Relaxed structures: BiAs3

Films of BiAs3 with (0001) faces were cut to different thicknesses. Each has the bulk's composition, and bare surfaces. The in-plane lattice was held at the bulk's, and all atoms relaxed.

The (0001) surface of BiAs3 (R-3m), 3.7 Å film, relaxed in PBEsol:
8
Lattice="8 0 0 -4 6.9282 0 0 0 14.5365" pbc="T T F"
Bi 0 4.619 6.523
As 2.146 1.239 6.593
As 5.854 1.239 6.593
As 4 4.45 6.593
As 4 0.169 7.943
As 2.146 3.38 7.943
As 5.854 3.38 7.943
Bi 0 0 8.013

The (0001) surface of BiAs3 (R-3m), 3.7 Å film, relaxed in r2SCAN:
8
Lattice="7.8979 0 0 -3.9489 6.8397 0 0 0 14.5365" pbc="T T F"
Bi 0 4.56 6.459
As 2.095 1.209 6.605
As 5.803 1.209 6.605
As 3.949 4.421 6.605
As 3.949 0.139 7.931
As 2.095 3.35 7.931
As 5.803 3.35 7.931
Bi 0 0 8.078

The (0001) surface of BiAs3 (R-3m), 7.3 Å film, relaxed in PBEsol:
16
Lattice="8 0 0 -4 6.9282 0 0 0 18.194" pbc="T T F"
Bi 0 4.619 6.534
As 2.189 1.264 6.662
As 5.811 1.264 6.662
As 4 4.401 6.662
Bi 0 0 7.957
As 4 0.115 7.984
As 2.1 3.407 7.984
As 5.9 3.407 7.984
As 0 2.194 10.21
Bi 4 2.309 10.237
As -2.1 5.831 10.21
As 2.1 5.831 10.21
As 1.811 1.046 11.532
As 6.189 1.046 11.532
As 4 4.837 11.532
Bi 0 4.619 11.66

The (0001) surface of BiAs3 (R-3m), 7.3 Å film, relaxed in r2SCAN:
16
Lattice="7.8979 0 0 -3.9489 6.8397 0 0 0 18.194" pbc="T T F"
Bi 0 4.56 6.235
As 2.104 1.215 6.429
As 5.794 1.215 6.429
As 3.949 4.41 6.429
As 3.949 0.114 7.72
As 2.073 3.363 7.72
As 5.825 3.363 7.72
Bi 0 0 7.881
Bi 3.949 2.28 10.313
As 0 2.166 10.474
As -2.073 5.757 10.474
As 2.073 5.757 10.474
As 1.845 1.065 11.765
As 6.053 1.065 11.765
As 3.949 4.709 11.765
Bi 0 4.56 11.959

The (0001) surface of BiAs3 (R-3m), 11.0 Å film, relaxed in PBEsol:
24
Lattice="8 0 0 -4 6.9282 0 0 0 21.8516" pbc="T T F"
Bi 0 4.619 6.533
As 2.187 1.263 6.681
As 5.813 1.263 6.681
As 4 4.403 6.681
Bi 0 0 7.996
As 4 0.11 7.994
As 2.096 3.409 7.994
As 5.904 3.409 7.994
Bi 4 2.309 10.2
As 0 2.163 10.28
As -2.127 5.847 10.28
As 2.127 5.847 10.28
As 1.873 1.081 11.571
As 6.127 1.081 11.571
As 4 4.766 11.571
Bi 0 4.619 11.652
Bi 0 0 13.855
As -1.904 3.519 13.858
As 1.904 3.519 13.858
As 0 6.818 13.858
As 0 2.525 15.17
As -1.813 5.666 15.17
As 1.813 5.666 15.17
Bi 4 2.309 15.318

The (0001) surface of BiAs3 (R-3m), 11.0 Å film, relaxed in r2SCAN:
24
Lattice="7.8979 0 0 -3.9489 6.8397 0 0 0 21.8516" pbc="T T F"
Bi 0 4.56 6.06
As 2.099 1.212 6.267
As 5.799 1.212 6.267
As 3.949 4.417 6.267
As 3.949 0.111 7.544
As 2.071 3.364 7.544
As 5.827 3.364 7.544
Bi 0 0 7.733
Bi 3.949 2.28 10.057
As 0 2.165 10.305
As -2.074 5.757 10.305
As 2.074 5.757 10.305
As 1.875 1.082 11.546
As 6.023 1.082 11.546
As 3.949 4.675 11.546
Bi 0 4.56 11.795
Bi 0 0 14.119
As -1.878 3.475 14.307
As 1.878 3.475 14.307
As 0 6.729 14.307
As 0 2.423 15.585
As -1.85 5.628 15.585
As 1.85 5.628 15.585
Bi 3.949 2.28 15.792
